Relaxed structures from a DFT study of S substituting for Si at the coherent interface of C54 TiSi2(001) with O-terminated α-quartz SiO2(0001)

They can include metastable forms and reference structures, such as a clean host or a free molecule. Learned potentials proposed many of the starting structures, and made any amorphous part.

A slab (O36SSi52Ti19), relaxed in r2SCAN with the first 18 atoms held:
108
Lattice="7.1153 4.1324 0 -7.1577 4.1324 0 0 0 37.04" pbc="T T F"
Si -4.676 4.954 15.169
Si 0.068 4.98 15.175
Si 4.831 4.99 15.181
O -5.15 3.595 15.866
O -0.385 3.609 15.864
O 4.371 3.619 15.863
O 2.377 1.972 16.343
O -2.396 1.996 16.363
O -0.05 6.122 16.351
Ti -0.74 3.095 17.642
Ti 4.021 3.1 17.641
Ti 1.616 7.224 17.646
Si -3.191 1.908 17.869
Si 1.578 1.91 17.852
Si -0.834 6.043 17.862
Si -0.539 0.388 18.054
Si -2.941 4.523 18.057
Si 1.821 4.516 18.051
O -0.459 1.627 6.485
O -2.864 5.768 6.491
O 1.909 5.769 6.486
O -0.681 2.888 7.469
O 4.079 2.896 7.476
O 1.687 7.029 7.472
Si -0.055 1.504 8.045
Si -2.457 5.641 8.05
Si 2.308 5.642 8.047
O 1.452 1.465 8.557
O -0.947 5.594 8.556
O 3.814 5.597 8.563
O -0.905 0.632 9.106
O -3.308 4.774 9.112
O 1.453 4.772 9.104
Si -4.786 4.984 9.725
Si -0.024 4.981 9.72
Si 4.736 4.978 9.726
O -5.322 3.572 10.292
O -0.554 3.565 10.284
O 4.198 3.567 10.294
O -2.348 1.848 10.997
O 2.395 1.857 10.996
O 0.001 5.983 10.993
Si -1.418 3.038 11.551
Si 3.328 3.042 11.557
Si 0.926 7.173 11.555
O 0.027 0.053 12.186
O -2.357 4.189 12.173
O 2.397 4.194 12.188
O -0.422 2.546 12.726
O 4.317 2.539 12.733
O 1.922 6.679 12.729
Si 0.103 1.162 13.361
Si -2.299 5.289 13.355
Si 2.457 5.301 13.365
O 1.61 1.321 13.903
O -0.797 5.472 13.904
O 3.959 5.484 13.915
O -0.771 0.734 14.65
O -3.164 4.827 14.639
O 1.584 4.858 14.649
Ti -4.344 5.243 20.006
Ti 0.412 5.242 20
Ti 5.173 5.243 20.007
Si -4.335 2.509 20.065
Si 0.421 2.501 20.053
Si -1.965 3.817 20.09
Si 2.794 3.817 20.09
Si -1.978 6.64 20.06
Si 0.397 7.951 20.083
Ti 0.44 1.103 22.2
Si -1.916 2.485 22.2
Si 2.848 2.485 22.201
Si -4.376 3.849 22.186
Si 0.394 3.849 22.169
Si 5.139 3.855 22.178
Ti -1.97 5.242 22.208
Ti 2.79 5.242 22.21
Si 0.438 6.621 22.188
Si -0.795 1.756 24.317
Ti -3.142 3.185 24.333
Ti 1.61 3.154 24.317
Si -0.737 4.556 24.297
Si 4.012 4.574 24.34
Si 1.573 5.945 24.324
Ti -0.793 7.304 24.311
Si -5.488 4.574 24.352
Si -3.205 5.901 24.36
Si -0.692 0.422 26.444
Ti -0.781 3.168 26.423
Si 1.609 4.567 26.381
Si -0.807 5.891 26.398
Si 1.611 1.775 26.526
Ti 4.007 3.177 26.499
Si 3.956 5.948 26.47
Ti 1.596 7.308 26.532
Si -3.141 4.553 26.568
Ti -1.916 1.121 28.513
Si 2.625 3.961 28.483
Ti 0.446 5.262 28.512
Si -1.773 6.536 28.53
Si 0.432 2.622 28.559
Si -1.847 3.953 28.625
Si 2.822 6.476 28.679
Si 0.304 7.992 28.694
Ti -4.413 5.186 28.871
Si -2.777 2.779 30.399
Ti 0.177 1.326 30.571
S 2.325 1.587 31.15

A slab (O36SSi52Ti19), relaxed in r2SCAN with the first 18 atoms held:
108
Lattice="7.1153 4.1324 0 -7.1577 4.1324 0 0 0 37.04" pbc="T T F"
Si -4.676 4.954 15.169
Si 0.068 4.98 15.175
Si 4.831 4.99 15.181
O -5.15 3.595 15.866
O -0.385 3.609 15.864
O 4.371 3.619 15.863
O 2.377 1.972 16.343
O -2.396 1.996 16.363
O -0.05 6.122 16.351
Ti -0.74 3.095 17.642
Ti 4.021 3.1 17.641
Ti 1.616 7.224 17.646
Si -3.191 1.908 17.869
Si 1.578 1.91 17.852
Si -0.834 6.043 17.862
Si -0.539 0.388 18.054
Si -2.941 4.523 18.057
Si 1.821 4.516 18.051
O -0.458 1.626 6.484
O -2.863 5.767 6.49
O 1.909 5.77 6.486
O -0.68 2.888 7.467
O 4.08 2.896 7.475
O 1.686 7.029 7.472
Si -0.054 1.504 8.044
Si -2.456 5.641 8.049
Si 2.309 5.642 8.046
O 1.453 1.464 8.556
O -0.946 5.594 8.555
O 3.815 5.597 8.562
O -0.905 0.633 9.106
O -3.308 4.774 9.112
O 1.453 4.772 9.104
Si -4.785 4.985 9.725
Si -0.023 4.981 9.719
Si 4.736 4.978 9.725
O -5.321 3.573 10.292
O -0.554 3.565 10.284
O 4.199 3.567 10.294
O -2.348 1.848 10.997
O 2.394 1.858 10.994
O 0.002 5.983 10.992
Si -1.418 3.039 11.55
Si 3.328 3.042 11.557
Si 0.927 7.174 11.555
O 0.027 0.053 12.186
O -2.357 4.189 12.172
O 2.397 4.194 12.187
O -0.422 2.546 12.726
O 4.317 2.539 12.733
O 1.922 6.68 12.729
Si 0.103 1.162 13.361
Si -2.299 5.29 13.355
Si 2.457 5.301 13.364
O 1.61 1.321 13.903
O -0.797 5.472 13.904
O 3.959 5.484 13.914
O -3.164 4.827 14.638
O 1.584 4.858 14.648
O -0.771 0.734 14.65
Ti -4.343 5.244 20.009
Ti 0.412 5.243 20
Ti 5.172 5.244 20.007
Si -4.336 2.505 20.065
Si 0.424 2.502 20.053
Si -1.963 3.816 20.088
Si 2.792 3.819 20.09
Si -1.978 6.644 20.058
Si 0.397 7.951 20.084
Ti 0.442 1.099 22.201
Si -1.917 2.485 22.198
Si 2.851 2.49 22.209
Si -4.368 3.847 22.187
Si 0.392 3.848 22.164
Si 5.128 3.856 22.179
Ti -1.975 5.248 22.2
Ti 2.789 5.24 22.216
Si 0.442 6.618 22.192
Si -0.796 1.744 24.303
Ti -3.138 3.178 24.339
Ti 1.606 3.163 24.317
Si -0.731 4.587 24.272
Ti -0.794 7.314 24.307
Si -5.49 4.544 24.352
Si 4.012 4.562 24.359
Si -3.204 5.909 24.368
Si 1.573 5.944 24.355
Ti -0.808 3.192 26.352
Si 1.629 4.567 26.407
Si -0.814 5.907 26.395
Si -0.708 0.413 26.459
Si 1.631 1.754 26.452
Si -3.123 4.552 26.54
Si 3.957 5.924 26.495
Ti 3.982 3.173 26.561
Ti 1.603 7.299 26.603
Si 0.429 2.662 28.335
Ti -1.876 1.138 28.547
Ti 0.456 5.279 28.512
Si -1.719 6.589 28.522
Si -1.809 3.981 28.596
Si 2.667 3.889 28.746
Ti -4.398 5.157 28.735
Si 2.897 6.431 28.732
Si -6.797 3.992 28.809
Si -2.671 2.851 30.433
Ti 0.244 1.802 30.471
S 2.587 2.552 30.648

A slab (O36SSi52Ti19, net moment 1 μB), relaxed in r2SCAN with the first 18 atoms held:
108
Lattice="7.1153 4.1324 0 -7.1577 4.1324 0 0 0 37.04" pbc="T T F"
Si -4.676 4.954 15.169
Si 0.068 4.98 15.175
Si 4.831 4.99 15.181
O -5.15 3.595 15.866
O -0.385 3.609 15.864
O 4.371 3.619 15.863
O 2.377 1.972 16.343
O -2.396 1.996 16.363
O -0.05 6.122 16.351
Ti -0.74 3.095 17.642
Ti 4.021 3.1 17.641
Ti 1.616 7.224 17.646
Si -3.191 1.908 17.869
Si 1.578 1.91 17.852
Si -0.834 6.043 17.862
Si -0.539 0.388 18.054
Si -2.941 4.523 18.057
Si 1.821 4.516 18.051
O -0.458 1.627 6.486
O -2.863 5.765 6.491
O 1.908 5.771 6.487
O -0.68 2.889 7.469
O 4.078 2.895 7.475
O 1.687 7.03 7.474
Si -0.055 1.504 8.046
Si 2.308 5.642 8.047
Si -2.457 5.64 8.05
O 1.453 1.465 8.558
O -0.948 5.595 8.557
O 3.814 5.595 8.562
O -0.905 0.633 9.107
O -3.308 4.773 9.113
O 1.452 4.772 9.104
Si -4.786 4.985 9.726
Si -0.024 4.981 9.721
Si 4.736 4.978 9.726
O -5.322 3.572 10.293
O -0.554 3.565 10.284
O 4.199 3.566 10.294
O -2.349 1.849 10.997
O 2.395 1.857 10.996
O 0.001 5.982 10.994
Si -1.418 3.039 11.551
Si 3.329 3.042 11.558
Si 0.926 7.174 11.556
O 0.027 0.053 12.186
O -2.357 4.19 12.173
O 2.397 4.194 12.188
O -0.423 2.546 12.726
O 4.318 2.539 12.734
O 1.922 6.68 12.73
Si 0.102 1.162 13.361
Si -2.299 5.29 13.355
Si 2.457 5.301 13.365
O 1.61 1.321 13.903
O -0.797 5.472 13.904
O 3.96 5.485 13.914
O -3.164 4.827 14.639
O 1.584 4.858 14.649
O -0.77 0.734 14.651
Ti -4.345 5.243 20.008
Ti 0.413 5.241 20.005
Ti 5.171 5.243 20.006
Si -4.337 2.504 20.066
Si 0.425 2.501 20.05
Si -1.961 3.816 20.084
Si 2.793 3.819 20.09
Si -1.978 6.644 20.054
Si 0.395 7.949 20.087
Ti 0.439 1.107 22.203
Si -1.918 2.491 22.193
Si 2.852 2.491 22.204
Si -4.372 3.849 22.188
Si 0.397 3.842 22.165
Si 5.135 3.855 22.181
Ti -1.97 5.246 22.192
Ti 2.795 5.237 22.215
Si 0.442 6.615 22.195
Si -0.81 1.753 24.314
Ti -3.147 3.177 24.335
Ti 1.609 3.161 24.32
Si -5.492 4.565 24.342
Si -0.739 4.562 24.274
Si -3.2 5.913 24.345
Si 1.572 5.933 24.347
Ti -0.788 7.309 24.311
Si 4.023 4.561 24.358
Si -0.624 0.459 26.433
Ti -0.777 3.199 26.393
Si 1.611 4.57 26.441
Si -0.781 5.87 26.363
Si 1.636 1.8 26.485
Si -3.136 4.542 26.496
Si 3.928 5.935 26.498
Ti 1.597 7.308 26.542
Ti 4.021 3.157 26.552
Si 0.337 2.427 28.448
Si -1.94 3.767 28.541
Ti 5.202 5.103 28.539
Si 2.665 4.058 28.565
Ti 0.319 5.262 28.572
Ti -4.27 5.426 28.66
S -1.975 6.638 28.717
Si -6.519 3.847 28.847
Si 2.792 6.507 28.776
Si 1.489 3.209 30.358
Si -2.695 2.726 30.467
Ti -0.216 1.367 30.561
